Relaxed structures: amorphous As22Ga13Ag9Se56

A learned potential made each cell by melting and quenching, and DFT then relaxed it at 0 K.

A cell of the glass, with its volume free (9 Ag, 22 As, 13 Ga and 56 Se atoms), relaxed in r2SCAN+rVV10:
100
Lattice="13.8543 0 0 0 13.8543 0 0 0 13.8543" pbc="T T T"
Ag 4.712 3.363 0.142
As 11.044 8.371 0.186
As 13.179 11.224 0.813
As 10.77 10.588 1.146
As 7.842 12.018 1.131
As 2.738 10.037 1.242
Se 12.568 13.482 1.343
Se 8.197 0.487 1.551
Se 2.497 12.367 1.726
Se 11.626 2.868 1.943
Se 8.103 4.034 1.917
Se 12.796 7.901 1.927
Ga 13.808 3.864 2.074
As 5.099 9.367 2.071
Se 1.618 2.145 2.261
Se 4.619 7.046 2.346
As 10.308 4.858 2.365
Se 4.663 3.594 2.887
As 13.347 10.07 3.044
Se 8.885 7.992 3.113
Ag 7.73 10.321 3.244
Se 1.803 9.257 3.355
Se 0.502 5.577 3.628
Ga 7.872 0.137 3.867
Ga 6.864 3.608 3.955
As 11.592 12.85 4.086
As 2.755 2.924 4.217
Se 6.001 12.449 4.22
Ag 11.073 8.539 4.275
Se 3.401 0.471 4.373
Se 9.356 12.19 4.621
Ga 4.978 6.95 4.719
Se 10.371 4.799 4.851
Se 1.386 13.147 5.012
Se 11.823 1.171 5.137
Ga 8.698 6.655 5.052
Ga 12.703 5.615 5.346
Se 5.799 9.136 5.326
Ag 3.341 10.276 5.253
Se 7.723 1.921 5.391
Se 6.68 5.41 5.573
Se 3.052 6.272 5.997
Se 12.677 11.768 6.008
Se 12.698 7.944 6.149
As 5.225 13.751 6.065
Se 13.423 4.061 7.051
As 12.259 13.83 7.187
Se 4.086 11.95 7.292
Ga 1.979 13.12 7.347
Se 8.848 7.473 7.352
As 9.662 10.825 7.419
As 3.356 8.086 7.503
Ga 6.749 8.87 7.537
Se 9.756 13.344 7.577
Se 1.99 1.615 7.755
Ga 11.152 8.059 8.006
As 11.333 4.197 8.142
Se 7.456 11.018 8.308
Se 0.572 11.64 8.635
Se 1.549 7.317 8.943
Se 5.288 7.614 8.922
Se 5.918 1.036 9.333
Se 8.177 4.196 9.293
Se 11.04 10.089 9.257
Se 4.812 3.116 9.569
Se 11.686 6.197 9.561
Ag 4.483 12.53 9.9
Se 9.341 13.74 9.857
As 2.765 1.902 9.997
Se 11.72 2.689 10.03
Ga 9.294 2.275 10.252
Se 1.417 3.876 10.376
Se 1.922 9.094 10.39
As 0.799 13.202 10.442
Ga 9.422 5.799 10.569
Se 8.455 7.9 11.215
Se 6.662 11.93 11.44
Se 12.563 12.574 11.451
As 3.826 6.025 11.552
Se 2.537 11.912 11.63
Ga 6.445 0.517 11.657
Ag 6.66 3.862 11.706
Ag 12.391 4.212 12.039
Se 12.277 8.331 12.064
Ag 0.117 10.285 12.315
Se 8.314 1.838 12.416
Se 2.93 8.102 12.431
As 2.391 4.222 12.563
Se 1.049 1.33 12.939
Se 9.889 5.057 12.851
As 12.626 0.634 13.004
Se 5.568 5.683 13.166
Se 9.501 11.578 13.256
As 8.725 7.096 13.426
Se 4.852 0.834 13.486
Ga 2.724 13.497 13.468
Ag 0.657 7.699 13.623
As 5.748 11.663 13.628
Se 0.352 5.033 13.66
Se 6.107 9.25 13.732

A cell of the glass, with its volume free (9 Ag, 22 As, 13 Ga and 56 Se atoms), relaxed in r2SCAN+rVV10:
100
Lattice="13.8264 0 0 0 13.8264 0 0 0 13.8264" pbc="T T T"
Ag 6.237 1.344 0.033
Se 6.018 9.538 0.027
Ga 6.84 4.924 0.214
Se 8.657 3.346 0.51
Se 4.942 3.516 0.498
As 10.536 4.64 1.142
Se 5.28 13.039 1.128
Ag 10.958 8.594 1.304
Ag 12.809 11.305 1.458
Se 12.774 0.042 1.809
Se 1.657 3.127 1.87
As 9.04 12.44 1.883
As 2.971 13.476 1.917
Se 10.499 0.59 2.04
Se 6.984 6.605 2
As 9.374 6.714 1.971
Se 1.103 9.949 2.24
Se 3.101 6.144 2.611
Se 12.945 7.286 2.684
As 3.221 11.087 2.79
Se 10.38 10.735 2.857
As 3.58 3.133 3.268
Se 7.33 0.854 3.535
Se 6.726 10.495 3.607
As 3.675 8.152 3.8
Se 3.827 0.709 3.9
Ga 0.389 2.555 3.88
Se 0.121 0.119 3.987
As 8.316 2.964 4.125
As 1.28 5.714 4.112
As 13.733 9.038 4.217
Se 12.046 3.388 4.295
Se 9.557 6.174 4.255
Ga 11.963 5.756 4.439
Ag 6.674 6.033 4.574
As 8.685 10.99 4.902
As 9.151 0.774 5.062
Se 3.089 11.155 5.178
Se 2.169 3.581 5.371
As 1.779 7.851 5.351
Ga 5.33 10.071 5.523
Se 6.566 3.622 5.667
Se 5.043 7.655 5.796
Ag 2.222 0.277 5.935
Se 8.85 8.991 6.108
Se 12.711 7.006 6.346
Se 11.527 11.867 6.307
As 5.846 13.235 6.441
As 12.212 0.281 6.867
Se 8.061 0.158 7.194
Se 9.634 5.161 7.217
Se 5.975 11.144 7.555
Se 4.378 0.773 7.822
As 7.72 3.957 7.82
As 12.414 10.166 7.818
Se 0.523 13.71 7.763
Ga 10.023 9.682 8.076
Ga 13.626 5.731 8.176
Se 2.292 6.077 8.34
Se 12.979 3.471 8.368
Se 6.277 5.755 8.49
Se 2.488 11.295 8.79
As 3.078 3.829 8.932
Se 11.115 0.784 9.054
Ag 8.478 1.753 9.235
Ga 10.948 4.556 9.2
Se 8.83 11.511 9.351
Ga 3.758 13.11 9.633
Se 9.234 7.997 9.716
Se 12.216 6.505 9.977
Se 12.684 11.102 10.009
Se 5.046 4.652 10.158
Se 4.648 8.655 10.222
Ga 10.836 12.561 10.27
Ga 2.853 7.007 10.584
As 0.807 1.603 10.704
Se 9.462 3.561 10.807
As 7.901 9.703 10.791
Ga 2.685 10.102 10.823
Se 0.873 8.434 10.855
Se 5.818 12.487 10.944
Se 2.024 3.704 11.085
Ag 11.272 8.878 11.127
Se 6.606 0.906 11.262
Se 2.73 0.323 11.544
Ag 11.407 2.351 11.815
Ag 4.329 2.42 11.954
Se 7.142 6.226 12.06
Ga 5.319 7.741 12.436
Se 10.842 13.266 12.569
Se 13.577 1.647 12.785
Se 3.303 6.357 12.834
Se 9.33 9.739 12.835
Se 11.302 5.699 12.905
Se 2.528 11.036 12.987
Ga 4.857 11.49 13.145
As 8.849 12.134 13.186
Se 13.631 5.721 13.322
As 0.744 8.024 13.304
Se 12.595 9.468 13.315

A cell of the glass, with its volume free (9 Ag, 22 As, 13 Ga and 56 Se atoms), relaxed in r2SCAN+rVV10:
100
Lattice="13.829 0 0 0 13.829 0 0 0 13.829" pbc="T T T"
As 2.387 6.389 0.08
Se 3.467 9.636 0.222
As 13.279 13.53 0.254
Se 7.688 10.736 0.408
As 7.68 6.049 0.473
As 11.899 6.575 0.542
As 5.505 4.896 0.607
As 1.9 12.87 0.783
Se 10.312 8.468 0.921
Se 9.804 13.765 0.911
Ga 5.617 9.849 1.217
Se 1.636 1.334 1.728
As 11.658 2.967 1.808
Se 11.686 10.145 1.884
As 9.339 1.996 2.071
Se 10.92 5.204 2.297
Se 5.659 1.699 2.466
Se 5.075 11.946 2.458
Se 1.353 11.514 2.709
Se 0.662 7.34 2.897
Ag 8.573 7.98 2.883
Se 5.926 8.167 2.871
Se 3.086 4.494 2.955
Ga 3.474 2.109 3.199
As 0.742 5.098 3.475
Ag 7.041 13.143 3.646
Se 7.589 4.81 3.824
As 12.944 2.595 3.978
Ag 5.058 5.779 3.997
As 10.96 9.451 4.066
As 3.491 11.373 4.119
Se 8.99 10.885 4.181
Se 8.848 1.102 4.303
Ga 6.901 2.604 4.302
Se 3.779 8.968 4.502
Se 12.209 0.303 4.557
Ag 0.621 12.844 4.942
Se 2.773 0.809 5.148
Se 12.977 10.341 5.246
Se 11.39 3.799 5.301
Ag 13.676 7.802 5.32
Se 9.048 7.661 5.583
As 7.529 9.517 5.664
Se 1.218 5.251 5.918
Ga 7.697 5.742 6.066
Ag 1.454 2.695 6.191
Se 2.025 9.642 6.247
Se 5.817 12.429 6.172
Se 6.172 2.388 6.64
Se 5.479 6.466 6.646
Ga 4.577 0.61 6.775
As 11.234 0.835 6.752
Ga 12.809 4.894 6.876
Se 12.06 7.153 7.242
Se 9.005 4.144 7.333
Se 10.466 12.455 7.285
Ga 12.483 11.198 7.525
Se 0.602 12.649 7.623
Ga 5.197 4.379 7.71
Se 8.283 10.086 7.872
Se 2.163 8.167 8.072
Se 4.688 10.379 8.42
As 6.643 11.796 8.401
As 12.883 0.384 8.585
Se 0.612 2.232 8.661
Se 3.064 4.411 8.871
Ga 13.71 7.851 8.851
Se 3.934 0.542 9.112
Se 12.762 3.842 9.053
Se 8.765 1.148 9.24
Se 9.074 6.805 9.395
Se 12.394 9.809 9.551
As 8.766 4.417 9.684
Ag 4.203 6.658 9.717
Se 6.239 4.349 9.93
Ag 6.374 0.569 9.977
Ga 4.172 2.73 10.215
Se 5.205 8.992 10.297
Se 0.427 6.254 10.558
Se 2.054 11.413 10.674
As 10.003 13.627 10.727
Se 8.906 11.474 10.964
Ga 13.721 10.752 11.473
As 9.52 7.707 11.583
Ga 3.34 9.643 11.7
Ag 2.687 13.602 11.841
As 1.59 7.757 11.982
Se 0.03 1.116 12.216
As 6.854 11.664 12.218
Se 10.699 5.772 12.394
Se 7.226 7.36 12.38
Se 3.83 2.037 12.509
Se 4.205 5.699 12.499
Se 6.791 0.226 12.635
As 9.083 1.017 12.691
Se 12.099 11.993 12.712
Se 13.765 9.004 13.097
Ga 1.615 2.546 13.349
Se 7.356 3.812 13.438
Se 0.633 4.665 13.726

A cell of the glass, with its volume free (9 Ag, 22 As, 13 Ga and 56 Se atoms), relaxed in r2SCAN+rVV10:
100
Lattice="13.8724 0 0 0 13.8724 0 0 0 13.8724" pbc="T T T"
Se 0.001 10.353 0.034
Ag 3.718 3.628 0.399
As 10.782 2.636 0.459
Ag 9.4 6.973 0.541
Se 5.835 7.676 0.689
Se 6.272 3.921 0.789
Ga 0.489 8.206 1.144
Se 10.705 12.876 1.141
Se 1.263 3.676 1.227
Se 12.088 7.461 1.555
Se 3.109 10.065 1.613
As 10.364 10.522 1.576
Ga 0.358 1.508 1.738
Ga 0.904 11.607 1.846
Se 2.034 13.694 1.904
Se 9.554 5.289 2.533
Se 8.439 1.074 2.702
As 11.956 5.348 2.723
Se 8.322 10.524 2.864
Ag 6.394 7.064 3.072
As 5.072 10.134 3.073
Ga 11.893 13.228 3.236
Se 12.536 1.664 3.373
Ag 12.077 9.355 3.432
Se 1.354 8.231 3.458
As 4.846 12.585 3.517
As 1.108 5.85 3.68
Ga 8.275 12.75 3.7
Se 5.215 2.009 3.832
Se 13.437 11.493 3.857
Se 3.474 5.464 3.95
As 7.473 2.796 4.1
Ag 8.885 6.956 4.531
Se 2.091 2.032 4.936
As 2.933 11.914 5.048
Se 10.2 13.344 5.069
As 11.752 5.862 5.22
As 4.004 3.459 5.336
Se 6.596 5.934 5.335
As 4.033 9.699 5.279
Ag 13.609 3.144 5.432
Se 6.43 12.618 5.364
Se 11.045 8.146 5.471
Se 0.213 5.75 5.953
Se 6.189 10.322 6.193
Se 7.785 2.141 6.424
As 9.666 3.688 6.501
Se 10.696 11.498 6.505
Ga 2.125 0.669 6.979
Se 11.475 2.122 6.957
Se 13.753 13.769 7.048
As 5.515 7.274 7.055
Se 3.66 12.732 7.128
Se 0.673 10.096 7.339
Se 3.666 5.88 7.62
Ag 12.019 9.243 7.783
As 9 6.642 7.853
As 13.13 3.218 8.402
As 10.321 12.777 8.519
As 1.214 8.197 8.72
Ga 0.11 12.071 8.71
Se 2.702 2.233 8.78
As 9.624 4.46 8.895
Se 6.838 6.323 8.923
Se 11.896 5.215 8.971
Se 8.268 11.522 9.03
Se 9.829 8.368 9.298
Se 7.866 1.308 9.603
Se 11.828 11.425 9.768
Se 3.282 8.807 9.917
Ga 3.484 6.394 10.005
Se 1.299 5.297 10.274
Se 4.825 12.935 10.301
Ga 1.249 1.044 10.435
Se 12.855 1.851 10.357
As 7.165 13.107 10.406
Ga 4.316 1.437 10.471
Se 1.564 12.556 10.539
Se 13.596 8.69 10.557
Se 6.258 2.937 10.701
Ga 7.986 7.803 10.743
Se 6.331 9.354 11.422
Se 4.585 5.066 11.721
As 0.089 6.606 11.844
Se 8.568 5.914 12.075
Ag 2.047 9.865 12.116
Se 2.774 1.747 12.279
Se 9.442 2.26 12.407
Se 7.881 12.72 12.696
As 0.03 3.381 12.901
Ga 7.164 2.31 13.123
Ga 6.426 5.807 13.127
Se 11.847 4.557 13.3
Se 1.869 7.023 13.423
Se 9.42 9.469 13.425
Ag 3.231 13.376 13.439
Se 4.042 10.963 13.491
Se 12.83 1.224 13.553
Se 6.242 0.154 13.709
As 6.909 9.789 13.714

A cell of the glass, with its volume free (9 Ag, 22 As, 13 Ga and 56 Se atoms), relaxed in r2SCAN+rVV10:
100
Lattice="13.8439 0 0 0 13.8439 0 0 0 13.8439" pbc="T T T"
Ag 10.796 13.647 0.053
Se 2.093 13.023 0.229
Se 9.137 1.799 0.377
Se 11.994 4.794 0.483
As 5.409 7.431 0.67
Se 5.105 1.205 0.753
As 5.087 4.96 0.833
As 0.688 7.47 0.771
Se 1.79 9.653 1.045
As 7.709 12.588 1.106
Se 5.723 11.09 1.303
Se 1.786 3.778 1.552
Ga 4.25 12.982 1.603
Ga 13.423 10.387 1.836
As 13.264 3.282 1.882
Se 12.517 8.189 1.978
Se 9.483 11.425 2.244
Se 4.034 7.706 2.725
As 9.012 2.175 2.776
Se 6.457 4.646 2.874
Se 11.125 1.112 3.327
Ag 5.616 2.11 3.4
Se 7.572 0.45 3.515
Se 8.246 8.14 3.532
Se 13.735 11.929 3.63
As 2.646 4.477 3.681
Se 12.761 4.821 3.747
Se 3.256 13.397 3.728
Ag 4.917 9.81 3.955
As 2.211 11.303 4.007
Ga 8.33 10.462 4.114
Ga 5.203 6.212 4.229
Se 0.323 1.827 4.915
Se 3.568 2.56 4.898
Se 6.412 11.719 4.858
Ga 11.867 2.684 4.998
Ag 10.964 12.997 4.996
As 0.748 4.182 5.232
Se 0.821 8.378 5.238
Se 6.976 7.494 5.426
As 12.385 9.017 5.432
Se 9.747 10.886 6.012
Se 6.962 3.598 6.071
As 8.36 5.472 6.193
Se 3.916 6.123 6.279
Se 11.526 6.95 6.344
As 2.248 11.28 6.529
Se 3.995 9.746 6.59
Ga 4.622 3.913 6.677
Se 8.552 0.63 6.83
Ga 7.84 12.15 6.79
Se 13.006 12.551 6.843
Se 10.941 3.436 6.967
Se 3.277 13.389 7.242
Ag 11.334 0.835 7.348
Ag 0.984 0.851 7.298
As 1.319 7.805 7.519
As 12.297 10.378 7.591
As 13.287 5.985 7.699
Se 8.786 8.344 8.403
Se 4.155 2.64 8.679
As 8.555 5.914 8.669
Se 0.488 9.704 8.689
Se 7.803 1.318 8.961
Se 7.147 11.725 9.035
Se 13.795 2.488 9.084
As 6.359 9.402 9.099
Se 6.337 5.757 9.537
Ga 3.3 12.84 9.598
Se 12.159 6.462 9.733
Ga 2.114 3.265 9.781
Se 3.768 10.363 9.778
Se 11.237 13.668 9.79
Ag 9.557 11.548 9.925
Se 2.003 5.707 10.029
Se 0.986 12.711 10.469
Ga 13.352 0.823 10.761
As 9.406 1.05 10.803
Ga 9.143 8.483 10.81
Se 10.176 3.298 10.915
Se 4.931 0.028 11.037
Ag 5.257 2.94 11.108
Se 11.118 9.785 11.077
As 13.788 5.639 11.356
Se 6.922 9.287 11.43
As 6.849 6.371 11.886
Se 9.238 6.463 12.06
Se 3.956 10.654 12.132
Se 2.189 2.669 12.164
Se 13.803 7.841 12.331
Ag 3.326 4.931 12.495
As 1.617 11.128 12.595
Ga 3.556 0.786 12.804
Se 8.956 11.902 12.764
Se 3.708 7.399 12.853
Se 6.655 4.091 12.992
Se 12.906 1.293 13.085
Ga 11.094 2.942 13.095
As 10.482 10.111 13.429
Se 12.403 11.534 13.793

A cell of the glass, with its volume free (9 Ag, 22 As, 13 Ga and 56 Se atoms), relaxed in r2SCAN+rVV10:
100
Lattice="13.8631 0 0 0 13.8631 0 0 0 13.8631" pbc="T T T"
Se 1.093 11.35 0.025
As 13.632 3.553 0.249
As 3.21 10.267 0.387
Se 10.975 13.484 0.383
Se 12.545 9.279 1.099
Se 0.37 0.609 1.17
Se 4.531 3.722 1.229
Ag 4.204 1.108 1.34
Ag 3.355 6.154 1.292
Ag 0.808 7.601 1.392
As 7.696 13.145 1.518
Se 6.5 6.637 1.579
As 6.777 4.242 1.664
Se 10.412 5.83 1.939
Se 8.981 9.6 2.069
Ag 10.701 11.546 2.085
Ga 10.868 8.113 2.418
Se 5.535 13.13 2.619
Ag 12.396 4.349 2.689
Se 8.666 1.009 2.923
Se 0.88 5.48 3
Se 1.685 13.792 3.125
Se 1.655 9.563 3.445
Se 5.456 9.578 3.589
As 6.443 1.398 3.811
Se 12.135 1.976 3.803
Ag 8.836 6.243 3.943
Se 7.082 4.274 4.14
Se 3.794 6.381 4.072
Ga 7.871 9.909 4.176
Se 12.26 12.066 4.215
Se 12.181 8.11 4.566
Ga 13.778 0.43 4.662
Ga 13.694 10.156 4.823
Ga 3.417 10.431 4.85
As 1.51 6.315 5.107
Ga 4.947 4.501 5.227
Se 8.298 11.931 5.322
Se 3.9 2.363 5.443
As 5.317 7.898 5.398
Se 3.374 12.702 5.401
Se 8.418 8.074 5.71
Ga 11.76 3.098 5.862
Ga 10.55 11.529 5.876
Se 7.199 0.927 6.025
Se 9.879 4.599 6.153
As 10.593 8.982 6.152
Se 1.472 4.09 6.356
Se 13.127 4.882 6.791
Se 3.764 9.009 6.776
Se 0.36 0.553 6.963
Ga 1.683 12.428 7.095
Se 5.337 1.884 7.242
Se 0.302 10.393 7.163
Se 4.88 5.667 7.422
Se 11.146 1.577 7.589
As 9.266 2.991 7.811
Se 11.013 7.722 8.105
Ag 13.633 7.926 8.149
Se 11.184 12.03 8.138
Ga 2.737 4.825 8.44
As 9.077 13.099 8.612
As 5.326 12.178 8.822
As 6.82 4.904 8.851
Se 2.743 12.828 9.297
Se 7.817 11.164 9.366
Se 1.38 6.457 9.575
Ag 10.722 9.807 9.575
Se 3.583 3.031 9.801
As 7.167 7.194 9.842
Se 9.548 4.119 9.963
As 3.717 10.75 10.116
Se 4.834 7.55 10.33
Se 13.393 2.762 10.353
Se 11.124 5.876 10.383
Se 5.849 13.839 10.5
Se 10.103 0.268 10.699
Ga 13.507 5.093 10.679
As 5.592 3.901 10.799
Se 13.349 12.605 10.95
Se 13.294 8.76 11.368
As 0.835 10.771 11.59
As 7.508 12.485 11.614
As 4.371 5.785 11.928
Se 9.995 10.376 12.044
Se 7.989 6.607 12.056
Ga 11.276 12.421 12.091
As 12.517 2.077 12.437
As 4.144 11.688 12.429
Se 6.302 10.739 12.761
As 11.472 8.617 12.903
Ga 9.42 1.066 13.034
Se 13.64 5.734 13.063
Ag 10.825 6.008 13.137
Se 10.456 3.198 13.168
As 5.944 7.297 13.177
Se 1.982 3.372 13.284
Se 7.09 0.739 13.488
Se 2.103 0.947 13.498
Se 2.717 8.074 13.45
